Relaxed structures: amorphous SiO2/HfO2 with an oxide layer of 50% Lu and 50% Th

Each slab has the added oxide between SiO2 below and HfO2 above. Learned potentials melted, quenched and relaxed it. DFT then relaxed only its middle, for up to 12 steps.

A slab (Hf24Lu4O110Si24Th4), relaxed in r2SCAN:
166
Lattice="10.5 0 0 0 10.5 0 0 0 29" pbc="T T F"
O 1.002 2.716 5.115
O 2.278 7.878 5.137
O 2.104 0.169 5.178
O 9.487 4.816 5.232
O 1.642 5.239 5.244
O 3.65 2.209 5.38
O 10.461 9.365 5.439
Si 2.14 1.703 5.73
Si 0.465 4.179 5.657
Si 1.547 9.244 5.719
O 4.192 6.049 5.822
Si 2.596 6.413 5.842
O 9.032 7.354 5.823
O 7.857 9.764 5.786
O 6.905 5.936 5.88
O 5.622 3.816 5.979
Si 8.516 5.862 6.093
O 6.033 1.217 6.152
Si 4.952 2.414 6.328
Si 9.152 8.893 6.251
Si 5.515 5.344 6.495
Si 6.982 0.121 6.854
O 0.287 3.91 7.247
O 1.738 9.137 7.322
O 2.01 1.713 7.366
O 2.138 6.531 7.397
O 8.753 5.523 7.657
O 6.092 9.52 7.684
O 8.085 0.843 7.837
O 4.447 2.524 7.878
O 9.304 9.105 7.886
O 5.449 5.414 8.131
O 3.814 0.083 8.246
Si 2.284 7.912 8.219
Si 9.769 4.477 8.347
Si 3.244 1.565 8.408
O 3.886 8.082 8.468
Si 4.805 9.402 8.655
Si 8.987 10.455 8.764
O 8.944 3.453 9.31
O 10.275 0.649 9.421
O 0.052 5.373 9.507
O 1.435 7.956 9.538
O 6.454 3.236 9.61
Si 5.544 4.657 9.596
O 2.767 2.015 9.879
O 8.036 9.819 9.874
O 4.019 4.291 10.001
O 5.526 9.16 10.103
Lu 10.042 8.113 10.265
Si 7.83 2.994 10.466
O 6.138 5.6 10.716
Si 7.013 8.893 10.716
O 7.894 7.535 10.807
Si 3.093 3.307 10.85
O 8.578 1.633 11.049
Si 10.05 0.774 11.091
Si 0.412 5.078 11.082
O 1.74 4.183 11.209
O 10.085 9.743 11.51
O 0.451 6.664 11.672
O 9.664 4.51 11.918
O 7.385 3.538 11.991
O 0.439 1.71 12.053
Lu 7.644 5.743 12.145
O 3.701 2.743 12.234
O 6.862 9.438 12.214
Lu 9.22 2.727 13.293
Si 0.243 6.992 13.304
O 9.122 6.869 13.53
Si 7.205 10.313 13.482
Lu 2.009 1.932 13.595
O 0.598 8.51 13.646
O 8.564 0.676 13.672
O 6.043 0.955 13.825
Th 5.527 3.353 14.046
O 1.201 5.926 13.989
O 6.706 5.612 14.103
O 0.506 3.114 14.57
O 1.696 0.198 14.667
O 3.274 3.422 14.74
O 7.674 2.949 14.841
O 7.28 9.314 14.822
Si 1.01 9.305 15.019
Th 7.967 7.087 15.457
O 2.083 8.216 15.639
Th 1.727 4.673 15.676
Th 7.254 1.054 15.947
O 3.928 6.314 16.111
O 10.228 9.368 16.056
O 5.408 2.393 16.15
O 9.755 5.927 16.161
O 4.561 9.094 16.224
Si 3.507 7.887 16.263
O 8.554 7.688 17.713
O 8.692 0.916 17.763
O 3.383 4.168 17.77
O 6.101 0.57 17.942
O 0.739 4.166 17.886
O 3.31 7.823 17.937
O 3.555 0.752 17.977
O 8.715 4.11 18.035
O 5.93 4.337 18.003
O 5.895 7.602 17.98
O 0.679 0.758 18.097
Hf 4.664 2.518 18.11
O 0.607 7.674 18.107
Hf 10.036 9.458 18.102
Hf 4.639 5.907 18.206
Hf 9.841 5.96 18.2
Hf 4.655 9.529 18.26
Hf 9.912 2.487 18.446
Hf 7.267 7.71 19.449
Hf 2.138 0.727 19.506
Hf 7.363 0.686 19.538
Hf 2.083 4.215 19.494
Hf 7.287 4.227 19.503
O 8.483 9.473 19.5
O 3.201 5.959 19.639
Hf 1.993 7.728 19.554
O 3.207 2.519 19.697
O 8.409 6.009 19.666
O 5.926 2.436 19.819
O 3.211 9.462 19.751
O 8.482 2.4 19.864
O 0.67 5.886 19.933
O 0.69 9.456 19.927
O 5.958 9.453 19.941
O 0.693 2.539 19.993
O 5.9 5.959 19.967
O 1.821 0.712 21.624
O 7.068 0.708 21.612
O 1.824 4.21 21.63
O 7.071 4.215 21.614
O 1.821 7.705 21.623
O 7.069 7.707 21.618
O 4.541 0.701 21.812
O 9.796 0.711 21.813
O 4.546 4.204 21.821
O 9.797 4.207 21.818
O 4.544 7.701 21.818
O 9.796 7.709 21.812
Hf 0.414 2.459 22.112
Hf 5.657 2.453 22.096
Hf 0.415 5.958 22.109
Hf 5.663 5.954 22.106
Hf 0.412 9.458 22.103
Hf 5.658 9.454 22.101
Hf 3.077 0.7 23.208
Hf 8.324 0.708 23.197
Hf 3.08 4.201 23.214
Hf 8.324 4.207 23.2
Hf 3.076 7.7 23.209
Hf 8.327 7.708 23.2
O 4.228 2.447 23.631
O 1.785 2.453 23.587
O 7.032 2.46 23.563
O 9.472 2.456 23.633
O 4.228 5.95 23.636
O 1.784 5.96 23.585
O 7.034 5.959 23.579
O 9.474 5.96 23.627
O 4.228 9.45 23.634
O 1.785 9.457 23.575
O 7.033 9.464 23.57
O 9.474 9.458 23.626

A slab (Hf24Lu4O110Si24Th4), relaxed in r2SCAN:
166
Lattice="10.5 0 0 0 10.5 0 0 0 29" pbc="T T F"
O 3.56 4.599 5.368
O 1.228 3.155 5.571
O 6.222 5.467 5.622
O 5.62 2.829 5.694
O 1.014 5.761 5.721
O 0.452 0.403 5.966
Si 5.069 4.354 6.015
Si 2.032 4.522 6.02
O 8.871 6.285 6.036
O 6.392 0.08 6.079
O 6.923 8.059 6.144
O 0.21 8.219 6.226
Si 7.275 6.494 6.377
Si 0.953 1.858 6.532
Si 10.4 6.647 6.522
Si 6.131 1.59 6.646
Si 10.399 9.663 6.898
Si 7.186 9.444 6.958
O 2.431 1.623 7.141
O 8.786 9.761 7.069
O 7.603 1.926 7.206
O 10.278 2.245 7.586
O 4.848 4.446 7.621
O 2.263 4.556 7.632
O 5.017 1.381 7.8
O 8.531 4.134 7.961
O 7.056 6.276 7.969
Si 8.781 2.547 8.093
O 0.083 6.417 8.132
Si 3.51 1.493 8.334
O 0.661 9.747 8.344
O 6.623 9.384 8.493
Si 3.548 4.322 8.591
Si 7.683 5.137 8.9
O 3.064 0.186 9.143
O 3.448 2.837 9.238
O 0.303 4.041 9.645
Si 10.398 5.621 9.555
Si 1.453 10.459 9.583
O 8.887 2.168 9.657
O 6.54 4.438 9.808
O 0.897 1.447 9.939
O 3.972 5.219 9.878
O 8.806 5.75 9.918
Si 6.83 9.33 10.075
Si 10.348 2.616 10.315
O 8.293 8.671 10.399
O 0.834 6.366 10.627
O 5.655 8.348 10.722
Si 5.262 4.71 10.773
O 6.652 0.207 10.932
O 1.529 9.548 10.865
O 4.936 3.371 11.614
O 5.654 5.896 11.8
O 10.113 2.787 11.877
Si 8.736 8.59 11.973
Lu 3.295 9.538 11.95
Si 0.994 6.925 12.125
Si 5.895 7.445 12.077
Si 7.302 0.582 12.421
O 3.34 1.206 12.381
O 2.421 7.609 12.4
O 10.07 7.797 12.37
O 7.612 2.173 12.523
Si 3.721 2.806 12.536
O 8.643 10.114 12.502
O 2.447 3.739 12.581
O 7.445 7.725 12.632
Si 9.005 2.914 13.07
O 4.952 8.037 13.23
O 0.909 5.916 13.39
O 8.852 4.423 13.558
O 6.337 0.169 13.655
O 2.6 9.73 13.964
O 9.478 1.863 14.203
O 4.164 2.664 14.153
Hf 2.756 1.1 14.549
Lu 1.854 4.296 14.57
Lu 9.558 6.21 14.569
Th 2.91 7.606 14.871
O 8.97 8.558 14.971
Th 6.633 8.484 15.091
O 1.352 2.309 15.275
Th 6.053 1.864 15.531
O 3.407 5.444 15.503
O 7.536 6.382 15.534
O 0.787 7.859 15.57
O 4.069 0.721 15.927
O 0.266 5.034 15.87
O 4.623 8.34 15.96
Si 10.158 8.931 15.993
Hf 9.925 1.952 16.1
O 7.95 2.795 16.065
O 0.265 10.463 16.098
O 7.151 10.296 16.324
O 5.474 3.796 16.726
Th 7.573 4.86 17.221
Hf 3.995 5.014 17.46
O 9.839 3.381 17.605
O 2.323 3.802 17.643
O 9.759 8.765 17.584
O 2.324 6.348 17.848
O 5.867 1.365 17.925
O 9.38 6.112 17.949
O 5.699 6.187 17.909
Lu 3.978 0.035 17.959
O 9.264 0.94 17.997
O 2.076 1.195 18.02
Hf 0.65 5.013 17.971
O 2.402 9.122 18.193
Hf 7.346 10.398 18.341
Hf 0.635 10.266 18.427
O 5.546 9.254 18.611
O 7.543 3.563 19.178
O 4.21 3.8 19.285
Hf 9.37 2.484 19.441
Hf 2.365 2.619 19.388
Hf 9.365 7.525 19.409
O 7.796 8.778 19.384
Hf 5.782 2.58 19.535
Hf 5.962 7.483 19.461
Hf 2.214 7.572 19.454
O 0.614 3.676 19.652
O 0.478 8.829 19.814
O 4.058 1.232 19.901
O 0.625 6.299 19.857
O 4.065 6.803 19.947
O 0.469 1.123 19.967
O 7.54 1.146 19.967
O 7.613 6.361 19.962
O 2.318 2.336 21.592
O 5.821 2.339 21.589
O 9.312 2.342 21.593
O 2.334 7.585 21.585
O 5.827 7.588 21.585
O 9.32 7.59 21.592
O 2.326 5.058 21.785
O 5.827 5.06 21.787
O 9.326 5.064 21.795
O 2.323 10.31 21.781
O 5.827 10.313 21.78
O 9.325 10.312 21.784
Hf 0.574 0.926 22.074
Hf 4.075 0.927 22.07
Hf 7.574 0.931 22.072
Hf 0.579 6.173 22.075
Hf 4.078 6.176 22.071
Hf 7.575 6.179 22.077
Hf 2.324 3.59 23.177
Hf 5.823 3.59 23.177
Hf 9.322 3.591 23.182
Hf 2.329 8.838 23.17
Hf 5.827 8.841 23.169
Hf 9.326 8.842 23.175
O 0.568 2.294 23.548
O 4.073 2.296 23.544
O 0.583 7.544 23.542
O 4.082 7.547 23.543
O 7.572 7.549 23.549
O 7.567 2.297 23.55
O 0.578 4.736 23.607
O 4.072 4.739 23.603
O 7.573 4.741 23.607
O 0.576 9.985 23.601
O 4.076 9.989 23.595
O 7.578 9.991 23.598

A slab (Hf24Lu4O110Si24Th4), relaxed in r2SCAN:
166
Lattice="10.5 0 0 0 10.5 0 0 0 29" pbc="T T F"
O 8.038 7.598 5.083
O 9.515 9.741 5.106
O 1.297 8.131 5.169
O 1.598 0.231 5.333
O 1.614 5.299 5.286
O 8.597 4.931 5.469
O 2.584 2.646 5.583
O 6.602 9.758 5.562
Si 8.099 9.102 5.713
Si 0.568 9.525 5.666
O 4.185 0.449 6.044
Si 8.619 6.443 6.047
Si 1.216 6.733 6.009
O 0.085 3.268 6.081
Si 1.607 3.85 6.091
Si 2.69 1.112 6.166
O 10.165 6.702 6.449
Si 9.147 3.828 6.544
O 7.977 2.748 6.71
Si 5.559 10.349 6.702
O 2.138 6.81 7.344
O 8.351 9.051 7.325
O 0.426 9.484 7.293
O 6.371 1.012 7.449
O 7.773 6.522 7.42
O 2.039 4.202 7.609
O 2.243 1.185 7.735
O 9.152 0.88 7.91
Si 7.746 1.691 7.906
O 5.19 9.317 7.934
O 9.245 4.48 8.053
Si 9.56 9.828 8.08
Si 2.451 5.575 8.357
Si 8.066 5.465 8.6
O 4.051 5.562 8.603
O 6.657 4.666 8.68
Si 2.536 1.321 9.309
O 5.996 7.185 9.341
Si 5.431 5.649 9.374
Si 5.512 8.723 9.38
O 7.428 1.883 9.549
O 9.77 9.277 9.56
O 4.09 0.89 9.729
O 1.879 5.889 9.869
O 8.527 5.94 10.026
O 6.598 9.752 10.015
O 1.947 10.44 10.113
O 1.94 2.497 10.176
O 4.16 8.762 10.267
Si 7.123 0.64 10.657
Si 3.487 10.159 10.702
O 5.279 5.113 10.865
Si 9.415 9.379 11.125
O 8.525 0.191 11.311
Si 1.635 6.198 11.459
Si 9.06 6.34 11.493
O 8.861 7.945 11.593
Th 6.737 3.734 11.679
O 0.069 5.809 11.694
O 6.327 1.335 11.848
Lu 1.223 1.452 11.931
O 1.674 7.779 11.91
O 10.103 2.749 12.051
O 0.144 9.737 12.118
O 3.466 10.472 12.252
O 2.686 5.51 12.54
O 8.098 5.561 12.518
O 4.58 7.485 13.066
Si 0.836 8.569 13.098
O 5.383 3.234 13.28
O 7.915 2.918 13.439
Si 9.553 2.735 13.562
O 2.039 2.131 13.739
Si 3.582 6.393 13.672
O 10.374 7.623 13.994
O 1.594 9.562 14.134
O 9.792 1.259 14.203
Hf 6.477 1.569 14.162
Th 4.093 9.353 14.256
Lu 3.566 3.3 14.518
O 6.372 10.115 14.491
O 10.03 3.922 14.556
O 2.58 7.276 14.583
O 4.295 5.385 14.757
Th 8.831 5.831 14.855
O 4.667 1.543 15.055
O 7.259 7.247 15.246
Th 1.027 0.974 15.581
O 7.295 2.064 15.939
Lu 1.104 7.839 15.99
O 4.913 8.195 16.023
O 6.995 4.715 16.084
O 3.035 10.329 16.23
Hf 5.582 6.353 16.355
Lu 6.891 9.104 16.418
O 2.62 2.671 16.553
O 10.096 6.436 16.583
O 0.151 9.566 16.722
Si 6.933 3.297 16.898
Hf 4.21 1.225 17.044
O 5.349 3.091 17.385
O 0.503 1.371 17.744
O 5.671 0.133 17.802
O 1.831 6.995 17.846
O 6.809 7.275 17.759
O 4.521 5.806 17.947
O 8.157 10.022 17.899
O 7.646 3.456 18.339
O 0.064 4.071 18.268
Hf 1.747 2.922 18.547
Hf 10.053 10.233 18.512
Hf 10.442 6.224 18.609
O 3.146 1.25 18.818
O 9.417 7.945 19.053
Hf 3.088 6.504 19.244
Hf 5.288 3.896 19.334
O 3.329 4.062 19.269
Hf 7.018 0.359 19.383
O 8.831 1.324 19.527
O 3.716 8.389 19.488
Hf 7.579 7.175 19.563
Hf 9.27 3.36 19.679
O 8.876 5.457 19.694
O 1.054 9.53 19.794
Hf 2.902 10.087 19.845
O 5.951 2.054 20.033
O 1.29 5.747 20.029
O 0.683 2.329 20.117
O 6.125 5.559 20.068
O 6.628 9.005 20.076
O 2.327 0.276 21.693
O 7.577 0.275 21.697
O 2.325 3.776 21.695
O 7.577 3.775 21.699
O 2.327 7.276 21.691
O 7.579 7.274 21.697
O 5.049 0.276 21.889
O 10.299 0.275 21.885
O 5.047 3.774 21.889
O 10.297 3.776 21.889
O 5.051 7.274 21.888
O 10.298 7.276 21.888
Hf 0.913 2.027 22.176
Hf 6.165 2.026 22.181
Hf 0.912 5.527 22.175
Hf 6.164 5.524 22.179
Hf 0.914 9.026 22.174
Hf 6.165 9.025 22.179
Hf 3.577 0.274 23.279
Hf 8.83 0.274 23.28
Hf 3.576 3.773 23.279
Hf 8.827 3.775 23.283
Hf 3.577 7.274 23.276
Hf 8.828 7.275 23.281
O 2.281 5.53 23.65
O 2.283 9.029 23.648
O 2.282 2.027 23.651
O 4.724 2.025 23.706
O 7.534 2.027 23.656
O 9.975 2.024 23.703
O 4.722 5.523 23.701
O 7.532 5.527 23.655
O 9.974 5.526 23.704
O 4.724 9.024 23.701
O 7.533 9.028 23.654
O 9.976 9.026 23.701

A slab (Hf24Lu4O110Si24Th4), relaxed in r2SCAN:
166
Lattice="10.5 0 0 0 10.5 0 0 0 30" pbc="T T F"
O 6.117 7.909 5.52
O 3.55 8.438 5.458
O 8.722 7.001 5.691
O 0.806 8.001 5.652
O 2.307 5.9 5.899
O 5.354 0.035 6.117
Si 2.321 7.546 6.08
Si 4.986 8.916 6.145
O 6.654 5.325 6.16
Si 7.18 6.887 6.25
O 6.625 2.439 6.522
Si 10.06 7.42 6.556
Si 6.469 0.862 7.042
O 7.717 10.283 6.986
O 0.992 3.598 7.093
Si 6.401 3.985 7.103
Si 1.484 5.181 7.148
O 0.138 6.085 7.317
O 9.618 8.591 7.608
O 4.889 4.062 7.672
O 7.299 7.582 7.736
O 2.421 7.739 7.695
O 4.834 8.659 7.751
Si 8.091 9.01 7.973
O 7.447 4.266 8.302
Si 1.266 2.675 8.428
O 2.571 5.163 8.373
O 0.709 1.144 8.54
Si 3.432 8.661 8.545
O 2.777 10.134 8.538
O 2.889 2.609 8.619
O 6.251 1.048 8.667
Si 3.678 4.028 8.739
Si 1.517 0.101 9.459
O 8.285 9.451 9.535
O 0.919 3.295 9.89
Si 7.673 4.583 9.869
O 0.487 9.441 9.872
O 7.774 6.178 10.039
O 3.402 7.993 10.021
O 4.119 4.375 10.242
Si 6.009 0.929 10.264
O 9.01 3.912 10.448
Si 9.537 9.274 10.595
O 5.379 9.943 10.567
O 1.964 0.952 10.799
O 4.872 1.989 10.786
O 6.534 4.077 10.896
O 7.321 1.226 11.091
Si 1.37 2.401 11.19
O 9.477 7.756 11.214
Si 5.052 3.524 11.264
Si 8.068 6.97 11.415
Si 2.993 7.704 11.556
O 6.894 8.049 11.609
O 2.623 6.123 11.774
Si 9.605 3.688 11.929
Si 5.741 9.093 11.899
O 9.477 10.181 11.933
O 10.476 2.283 12.013
O 2.328 3.38 12.094
O 0.195 4.885 12.225
O 1.849 8.569 12.246
O 4.381 8.226 12.369
Si 1.804 4.917 12.477
O 8.047 5.999 12.683
O 4.954 3.795 12.859
Lu 8.022 0.985 13.011
O 8.491 3.307 13.026
O 6.061 10.07 13.146
Th 0.359 9.336 13.797
Th 6.807 4.698 13.941
O 2.001 0.375 13.997
O 2.061 4.993 14.074
Th 3.825 9.741 14.399
O 8.956 10.288 14.582
O 5.739 6.45 14.861
O 10.216 7.213 14.858
O 4.681 1.32 14.98
O 7.29 2.416 15.006
O 2.192 8.393 15.134
Th 2.986 3.081 15.272
Lu 1.636 6.459 15.594
Si 5.889 2.051 15.786
O 8.409 5.062 15.835
O 5.185 3.499 16.051
Si 5.885 7.456 16.099
O 4.933 8.748 16.093
O 7.423 8.098 16.185
O 1.95 1.69 16.48
Hf 9.097 6.934 16.452
Lu 8.265 10.192 16.59
Hf 8.751 3.252 16.727
O 2.397 4.721 16.703
O 9.545 1.413 16.801
O 6.426 1.099 16.976
O 9.878 8.83 17.221
O 0.32 6.441 17.392
O 5.724 6.689 17.545
O 10.418 3.624 17.705
Hf 0.724 1.602 18.045
O 7.503 3.422 18.18
Hf 1.377 4.927 18.565
O 8.017 6.622 18.589
O 2.353 6.892 18.64
Hf 0.805 8.35 18.599
O 1.837 10.098 18.595
O 7.357 9.869 18.696
O 2.037 2.982 18.9
Hf 6.484 5.045 18.992
Lu 6.344 1.691 19.073
Hf 6.299 8.144 19.067
O 9.99 0.666 19.375
O 5.178 3.594 19.469
O 4.415 1.15 19.712
O 4.529 8.777 19.686
O 0.027 5.486 19.934
O 5.376 6.42 19.988
O 9.95 8.35 20.032
Hf 3.107 10.196 20.212
Hf 3.437 2.93 20.307
Hf 3.484 6.866 20.307
Hf 8.663 10.128 20.311
Hf 8.982 6.508 20.395
O 2.701 4.938 20.455
O 7.526 5.039 20.678
O 7.418 1.155 20.775
O 7.427 8.276 20.761
O 2.161 8.397 20.782
O 2.174 1.363 20.875
O 3.417 3.123 22.435
O 8.666 3.12 22.434
O 3.418 6.612 22.434
O 8.666 6.617 22.433
O 3.42 10.113 22.429
O 8.672 10.114 22.433
O 0.887 3.115 22.625
O 6.138 3.117 22.628
O 0.888 6.614 22.625
O 6.139 6.615 22.63
O 0.892 10.116 22.632
O 6.143 10.114 22.622
Hf 2.004 1.367 22.914
Hf 7.256 1.367 22.91
Hf 2.007 4.866 22.916
Hf 7.256 4.866 22.916
Hf 2.007 8.364 22.912
Hf 7.259 8.364 22.916
Hf 4.669 3.115 24.021
Hf 9.918 3.116 24.019
Hf 4.67 6.613 24.022
Hf 9.92 6.615 24.019
Hf 4.672 10.113 24.014
Hf 9.919 10.114 24.021
O 0.563 1.367 24.443
O 3.373 1.368 24.385
O 5.814 1.362 24.435
O 8.62 1.369 24.387
O 0.567 4.863 24.442
O 3.374 4.872 24.395
O 5.818 4.862 24.446
O 8.624 4.872 24.392
O 0.569 8.363 24.442
O 3.376 8.366 24.384
O 5.819 8.367 24.442
O 8.627 8.367 24.391

A slab (Hf24Lu4O110Si24Th4), relaxed in r2SCAN:
166
Lattice="10.5 0 0 0 10.5 0 0 0 29" pbc="T T F"
O 10.174 3.996 5.077
O 0.719 6.55 5.145
O 10.313 9.225 5.238
O 7.575 3.194 5.379
O 9.475 1.37 5.468
O 2.319 4.42 5.456
O 6.128 1.006 5.555
O 4.923 3.544 5.73
Si 0.816 5 5.71
Si 9.132 2.937 5.786
Si 0.765 8.012 5.849
O 2.261 8.677 5.909
O 4.152 6.164 5.998
Si 10.264 0.127 6.122
Si 6.217 2.586 6.056
O 5.412 8.695 6.132
Si 3.755 4.588 6.229
O 3.888 0.28 6.309
O 1.303 0.606 6.338
Si 5.433 10.312 6.449
Si 2.505 10.096 6.711
Si 4.936 7.294 6.874
O 0.504 5.069 7.308
O 6.242 6.45 7.322
O 9.269 3.171 7.39
O 0.287 7.834 7.393
O 9.679 10.195 7.585
O 6.409 2.52 7.682
O 8.171 8.088 7.743
O 3.454 4.271 7.792
O 6.099 10.469 7.932
Si 9.619 8.668 8.143
Si 9.75 4.507 8.175
O 4.032 7.667 8.179
O 8.523 5.543 8.301
Si 7.463 6.754 8.314
O 2.544 9.824 8.303
Si 6.594 1.3 8.743
O 8.126 1.262 9.187
Si 3.25 8.667 9.174
Si 3.142 4.08 9.335
O 1.858 3.141 9.426
O 10.075 4.13 9.716
O 9.883 8.58 9.706
O 6.952 7.001 9.844
O 2.152 7.834 10.026
O 5.754 1.275 10.119
O 4.401 3.354 10.095
O 3.104 5.409 10.269
O 4.293 9.236 10.268
O 10.455 1.528 10.389
Si 0.577 3.058 10.42
Si 8.836 1.249 10.635
O 3.087 1.071 10.704
Si 4.453 1.852 10.866
Si 2.519 6.703 11.138
Si 9.572 8.928 11.256
O 8.667 10.285 11.289
Si 7.111 7.303 11.451
O 8.263 2.383 11.598
O 8.63 7.725 11.814
Si 4.578 8.748 11.791
O 3.916 7.222 11.889
O 0.965 3.281 11.954
Lu 5.026 4.526 11.973
O 6.172 8.551 11.961
O 1.395 6.29 12.14
O 0.41 9.24 12.07
O 6.507 6.051 12.261
Th 1.833 0.419 12.425
O 4.684 2.322 12.39
O 3.953 9.696 12.924
Lu 1.333 4.717 13.521
O 3.651 4.78 13.521
Th 8.447 3.23 13.646
O 9.489 5.24 13.571
O 6.261 3.907 13.685
O 10.479 1.058 13.893
O 2.35 2.325 14.249
O 1.883 10.025 14.455
Lu 4.503 2.979 14.602
Th 5.507 6.477 14.667
O 0.021 3.367 14.794
Si 0.88 2.056 14.875
O 7.569 7.092 14.995
O 3.358 7.353 15.11
O 0.115 7.645 15.177
Hf 9.205 6.124 15.313
Lu 3.712 9.649 15.464
Th 10.441 9.799 15.53
O 8.166 1.874 15.581
O 4.83 1.118 15.78
O 8.109 4.434 15.88
O 0.845 5.335 15.881
O 5.118 4.734 16.017
O 5.543 8.484 15.996
Hf 1.817 7.101 16.243
O 0.908 1.351 16.342
Si 8.109 3.029 16.697
O 1.775 9.005 16.798
O 9.428 6.288 17.485
O 6.738 2.862 17.592
O 9.457 3.101 17.645
Hf 5.369 1.251 17.693
O 4.156 9.971 17.738
O 9.672 10.3 17.679
O 4.171 2.932 17.831
Hf 0.298 4.833 17.896
O 4.713 6.638 17.944
Hf 5.436 4.646 17.996
Hf 5.696 8.505 17.954
O 1.968 6.042 18.058
Hf 0.167 1.536 18.299
O 6.734 10.434 18.398
O 1.384 3.275 18.561
O 7.484 8.079 18.633
O 7.004 5.304 18.937
O 1.872 0.981 19.266
Hf 8.559 6.46 19.334
Hf 8.546 9.834 19.311
Hf 3.276 6.692 19.435
Hf 3.073 2.766 19.467
Hf 3.013 9.856 19.45
O 2.03 8.221 19.581
O 4.119 4.685 19.737
O 4.433 1.208 19.771
O 10.021 5.061 19.759
O 4.591 8.348 19.831
O 9.583 1.075 19.877
O 9.614 8.241 19.908
O 3.272 2.995 21.505
O 8.523 2.997 21.509
O 3.263 6.481 21.508
O 8.513 6.481 21.51
O 3.27 9.985 21.507
O 8.522 9.985 21.508
O 0.546 2.987 21.7
O 5.797 2.99 21.702
O 0.54 6.483 21.704
O 5.789 6.489 21.709
O 0.546 9.982 21.696
O 5.792 9.986 21.703
Hf 4.682 1.239 21.991
Hf 9.933 1.234 21.99
Hf 4.676 4.738 21.995
Hf 9.923 4.734 21.995
Hf 4.676 8.236 21.995
Hf 9.928 8.232 21.992
Hf 2.014 2.986 23.087
Hf 7.265 2.989 23.092
Hf 2.009 6.481 23.091
Hf 7.26 6.487 23.095
Hf 2.013 9.982 23.087
Hf 7.263 9.986 23.089
O 0.865 1.232 23.515
O 3.304 1.238 23.456
O 6.116 1.238 23.517
O 8.556 1.239 23.456
O 0.858 4.733 23.521
O 3.3 4.735 23.465
O 6.109 4.737 23.524
O 8.55 4.737 23.471
O 0.861 8.235 23.52
O 3.301 8.234 23.462
O 6.111 8.241 23.525
O 8.553 8.234 23.46
